Relaxed structures from a DFT study of interstitial F in amorphous Ga-Zn oxide (Ga:Zn = 5:1)

They can include metastable forms and reference structures, such as a clean host or a free molecule. Learned potentials proposed many of the starting structures, and made any amorphous part.

A periodic cell (FGa60O102Zn12, charge -1), relaxed in r2SCAN:
175
Lattice="12.78 0 0 0 12.78 0 0 0 12.78" pbc="T T T"
O 12.096 0.062 0.085
Zn 9.509 3.87 0.119
O 12.054 5.556 0.328
Ga 0.991 6.149 0.339
Ga 9.98 8.709 0.267
O 6.794 5.175 0.401
O 1.675 4.443 0.532
O 5.002 2.196 0.647
Ga 7.212 9.255 0.631
O 10.806 10.392 0.622
O 8.275 2.415 0.793
O 8.392 7.803 0.803
O 11.007 2.696 0.909
O 0.708 9.489 0.904
O 2.287 12.56 0.926
Ga 0.106 3.352 0.987
Zn 4.928 4.424 1.404
Ga 7.993 6.129 1.4
Ga 8.062 12.378 1.363
Ga 0.588 0.122 1.492
Zn 4.071 0.562 1.473
Ga 6.595 2.231 1.536
O 9.558 5.231 1.524
Ga 4.622 7.562 1.527
O 10.997 8.21 1.812
O 7.836 10.612 1.815
O 1.362 6.769 2.033
O 6.153 8.442 2.054
O 9.545 0.272 2.209
O 0.817 1.904 2.166
Ga 9.691 2.155 2.243
Zn 10.922 6.35 2.208
Ga 1.548 8.611 2.25
O 3.379 8.847 2.17
O 6.745 0.546 2.265
Ga 11.724 9.945 2.261
O 4.446 6.024 2.401
O 12.654 4.352 2.683
O 12.406 11.854 2.666
O 6.036 3.492 2.759
O 4.545 11.989 2.926
O 7.338 6.191 3.141
O 3.814 1.826 3.175
Ga 1.415 5.355 3.23
O 8.726 3.299 3.441
O 0.326 9.197 3.477
Ga 8.554 10.412 3.494
O 10.358 10.624 3.501
Ga 10.855 12.502 3.541
O 11.025 1.714 3.621
Ga 2.076 1.978 3.606
O 2.805 4.336 3.845
Ga 6.754 7.895 3.779
Ga 12.243 3.005 3.946
Ga 7.15 4.518 3.895
Ga 5.983 12.742 3.926
Ga 3.875 9.065 3.976
O 8.442 8.682 4.091
O 10.756 6.588 4.242
Zn 4.232 5.82 4.33
Ga 3.318 12.046 4.286
Ga 4.882 2.784 4.375
O 7.489 11.665 4.421
O 1.785 0.285 4.45
O 5.57 9.349 4.527
O 3.189 7.479 4.597
O 2.702 10.334 4.613
O 6.368 1.643 4.806
O 1.004 2.765 4.895
O 5.526 4.462 4.994
O 0.866 5.662 4.979
Ga 9.445 3.59 5.097
Ga 9.869 7.975 5.067
Ga 0.966 9.816 5.075
O 11.231 3.942 5.269
Ga 11.877 5.673 5.342
O 10.422 12.459 5.409
O 8.177 4.854 5.506
O 6.264 7.202 5.486
O 4.59 12.631 5.479
Ga 2.143 4.166 5.714
O 3.644 2.626 5.891
O 11.213 8.904 5.948
O 0.14 11.213 5.856
Ga 0.856 0.093 6.107
O 9.069 2.169 6.174
O 1.154 8.366 6.242
Ga 7.593 11.434 6.235
O 3.324 5.512 6.429
Ga 2.699 7.268 6.434
Ga 5.647 8.851 6.397
Zn 10.973 10.829 6.398
Ga 7.256 1.692 6.457
Ga 7.446 6.215 6.517
Ga 10.452 1.025 6.611
O 8.929 7.39 6.602
O 8.971 10.306 6.581
Ga 3.909 1.009 6.792
O 12.328 1.334 6.77
O 6.101 10.602 6.937
Zn 4.981 4.375 7.001
O 11.862 6.261 7.096
Ga 12.363 8.045 7.114
O 3.966 8.508 7.077
O 7.283 0.078 7.315
O 2.262 0.175 7.289
O 6.412 2.921 7.419
O 1.302 4.04 7.397
Ga 8.511 8.891 7.651
Ga 0.023 2.758 7.888
O 6.306 5.729 7.896
O 6.771 8.378 7.944
O 11.737 11.368 8.284
O 4.556 0.309 8.395
O 9.961 0.935 8.383
O 11.222 3.6 8.419
Ga 5.794 11.675 8.443
O 4.256 3.391 8.582
Ga 11.223 5.418 8.61
O 2.094 7.482 8.639
O 1.869 10.345 8.632
Ga 3.299 9.052 8.738
O 12.158 8.588 8.828
Ga 2.526 3.675 8.871
Ga 2.909 12.004 8.882
O 9.712 6.373 9.079
Ga 6.042 7.136 9.083
Ga 0.13 10.257 9.146
O 1.28 2.32 9.151
Ga 6.228 3.13 9.235
O 4.295 10.678 9.197
Zn 9.657 2.663 9.322
O 9.168 9.389 9.259
O 8.079 3.795 9.449
Ga 11.021 12.635 9.379
O 4.589 8.034 9.838
Zn 10.499 8.143 9.777
O 12.323 5.909 10.043
Ga 1.342 6.508 9.956
O 6.982 11.414 9.957
Ga 8.442 5.453 10.113
O 2.22 4.911 10.26
O 12.189 0.827 10.358
F 5.621 4.568 10.375
O 2.097 12.576 10.447
Ga 8.623 10.627 10.516
O 6.369 1.857 10.565
O 7.034 6.618 10.586
O 10.182 11.67 10.75
Ga 1.258 1.438 10.764
O 0.015 10.298 11.038
O 9.799 2.073 11.206
O 2.914 2.335 11.29
O 9.705 5.048 11.409
Zn 4.712 1.68 11.535
Ga 4.559 8.937 11.464
Zn 7.975 1.593 11.599
Ga 11.202 6.07 11.595
O 10.849 7.862 11.629
Ga 6.173 11.719 11.637
O 1.345 7.317 11.706
O 2.92 9.77 11.65
Ga 5.73 5.819 11.842
Ga 2.777 4.042 11.855
Ga 11.419 1.61 11.968
Ga 1.199 9.197 11.98
Ga 11.513 11.306 12.035
Zn 2.874 11.746 12.038
O 0.264 2.533 12.055
O 8.548 9.703 12.06
O 4.651 12.55 12.087
O 5.859 9.979 12.271
O 7.663 12.562 12.37
O 4.213 4.914 12.47
O 4.898 7.448 12.495

A periodic cell (FGa60O102Zn12, charge -1), relaxed in HSE06:
175
Lattice="12.78 0 0 0 12.78 0 0 0 12.78" pbc="T T T"
O 12.099 0.051 0.074
Zn 9.528 3.889 0.141
Ga 0.967 6.155 0.349
Ga 9.968 8.728 0.262
O 6.78 5.194 0.404
O 12.018 5.635 0.351
O 1.64 4.447 0.496
Ga 7.207 9.268 0.637
O 10.821 10.394 0.607
O 5.016 2.182 0.661
O 8.276 2.422 0.796
O 8.378 7.815 0.789
O 11.015 2.696 0.905
O 0.712 9.467 0.897
O 2.291 12.539 0.923
Ga 0.132 3.299 0.999
Zn 4.938 4.429 1.4
Ga 7.976 6.147 1.399
Ga 8.064 12.381 1.369
Ga 0.593 0.098 1.475
Zn 4.061 0.57 1.483
O 9.534 5.249 1.535
Ga 4.625 7.562 1.526
Ga 6.604 2.229 1.552
O 10.965 8.239 1.818
O 7.836 10.619 1.823
O 1.363 6.758 2.041
O 6.149 8.446 2.059
O 9.547 0.279 2.208
O 0.839 1.869 2.154
Ga 9.694 2.156 2.238
Zn 10.908 6.375 2.191
Ga 1.543 8.601 2.247
O 3.374 8.83 2.178
O 6.761 0.55 2.282
Ga 11.715 9.953 2.259
O 4.45 6.026 2.395
O 12.676 4.317 2.67
O 12.401 11.852 2.655
O 6.038 3.492 2.762
O 4.546 12.007 2.937
O 7.325 6.198 3.14
O 3.8 1.841 3.185
Ga 1.403 5.344 3.234
O 8.724 3.295 3.437
O 0.332 9.207 3.468
Ga 8.553 10.417 3.499
O 10.351 10.64 3.491
Ga 10.857 12.509 3.532
O 11.035 1.718 3.605
Ga 2.064 1.948 3.615
Ga 6.756 7.903 3.782
O 2.802 4.354 3.858
Ga 7.14 4.525 3.892
Ga 5.986 12.745 3.932
Ga 12.235 3.013 3.956
Ga 3.873 9.057 3.975
O 8.442 8.689 4.096
O 10.757 6.598 4.242
Zn 4.221 5.81 4.32
Ga 3.323 12.036 4.296
Ga 4.874 2.781 4.388
O 7.483 11.658 4.429
O 1.79 0.27 4.469
O 5.561 9.342 4.533
O 3.198 7.477 4.605
O 2.704 10.326 4.606
O 6.355 1.639 4.818
O 1.003 2.765 4.88
O 5.519 4.458 4.993
O 0.843 5.644 4.973
Ga 9.429 3.586 5.09
Ga 9.865 7.975 5.069
Ga 0.972 9.807 5.071
O 11.211 3.949 5.255
Ga 11.861 5.675 5.344
O 10.451 12.468 5.403
O 8.17 4.857 5.496
O 6.273 7.212 5.486
O 4.589 12.624 5.484
Ga 2.14 4.167 5.711
O 3.643 2.615 5.898
O 11.21 8.9 5.945
O 0.155 11.198 5.864
Ga 0.856 0.078 6.122
O 9.069 2.162 6.163
O 1.153 8.353 6.236
Ga 7.587 11.432 6.24
O 3.307 5.513 6.439
Ga 2.707 7.27 6.431
Ga 5.641 8.849 6.399
Zn 10.978 10.829 6.395
Ga 7.255 1.692 6.463
Ga 7.445 6.22 6.512
Ga 10.459 1.029 6.605
O 8.925 7.394 6.602
O 8.967 10.31 6.583
Ga 3.904 0.996 6.79
O 12.337 1.335 6.769
O 6.108 10.594 6.949
Zn 4.984 4.379 7.007
O 11.857 6.262 7.095
Ga 12.361 8.043 7.105
O 3.963 8.507 7.082
O 7.285 0.077 7.308
O 2.262 0.169 7.295
O 6.421 2.92 7.429
O 1.308 4.02 7.39
Ga 8.501 8.897 7.644
Ga 0.03 2.751 7.893
O 6.311 5.739 7.889
O 6.77 8.372 7.936
O 11.745 11.371 8.285
O 4.555 0.295 8.386
O 9.979 0.941 8.374
O 11.241 3.608 8.425
Ga 5.789 11.665 8.45
O 4.26 3.403 8.586
Ga 11.237 5.421 8.618
O 1.871 10.345 8.637
O 2.092 7.496 8.664
Ga 3.298 9.05 8.742
O 12.149 8.6 8.808
Ga 2.531 3.677 8.862
Ga 2.911 11.998 8.882
O 9.724 6.364 9.086
Ga 6.05 7.136 9.082
Ga 0.134 10.255 9.14
O 1.284 2.329 9.157
Ga 6.242 3.134 9.24
O 4.291 10.674 9.193
Zn 9.673 2.668 9.326
O 9.148 9.385 9.256
O 8.091 3.801 9.448
Ga 11.025 12.637 9.374
O 4.602 8.039 9.837
Zn 10.494 8.147 9.759
Ga 1.348 6.511 9.97
O 6.981 11.414 9.962
Ga 8.45 5.452 10.117
O 12.324 5.923 10.055
O 2.217 4.91 10.249
O 12.198 0.817 10.354
F 5.628 4.572 10.374
O 2.108 12.579 10.444
Ga 8.623 10.626 10.511
O 6.376 1.874 10.572
O 7.034 6.607 10.58
O 10.189 11.659 10.733
Ga 1.27 1.437 10.76
O 0.024 10.289 11.031
O 9.81 2.053 11.199
O 2.917 2.341 11.295
O 9.711 5.05 11.414
Zn 4.719 1.681 11.546
Ga 4.562 8.931 11.463
Zn 7.982 1.594 11.611
Ga 11.189 6.097 11.595
O 10.814 7.878 11.617
O 2.925 9.76 11.65
Ga 6.181 11.714 11.643
O 1.343 7.313 11.716
Ga 2.769 4.048 11.843
Ga 5.722 5.819 11.841
Ga 11.425 1.599 11.96
Ga 1.207 9.191 11.977
Ga 11.52 11.301 12.017
Zn 2.891 11.742 12.03
O 0.272 2.504 12.063
O 8.542 9.729 12.069
O 4.662 12.546 12.071
O 5.86 9.975 12.269
O 7.657 12.566 12.384
O 4.211 4.903 12.463
O 4.888 7.444 12.495
